Relaxed crystal structures

LiFeO2 (Imma), relaxed in r2SCAN+U:
{"group": "Imma", "cell": {"a": 5.79, "b": 8.448, "c": 5.767}, "sites": [["Fe", "4a", 0, 0, 0], ["Li", "4b", 0, 0, 0.5], ["Fe", "4c", 0.25, 0.25, 0.25], ["Li", "4d", 0.25, 0.25, 0.75], ["O", "8g", 0.25, 0.0072, 0.25], ["O", "4e", 0, 0.25, 0.9966], ["O", "4e", 0, 0.25, 0.4773]]}

LiFeO2 (C2/c), relaxed in r2SCAN+U:
{"group": "C2/c", "cell": {"a": 8.569, "b": 11.599, "c": 5.203, "beta": 146.16}, "sites": [["Fe", "4e", 0, 0.0578, 0.25], ["Fe", "4e", 0, 0.3175, 0.25], ["Li", "4e", 0, 0.5688, 0.25], ["Li", "4e", 0, 0.8065, 0.25], ["O", "8f", 0.2372, 0.0618, 0.2498], ["O", "8f", 0.2471, 0.313, 0.2711]]}
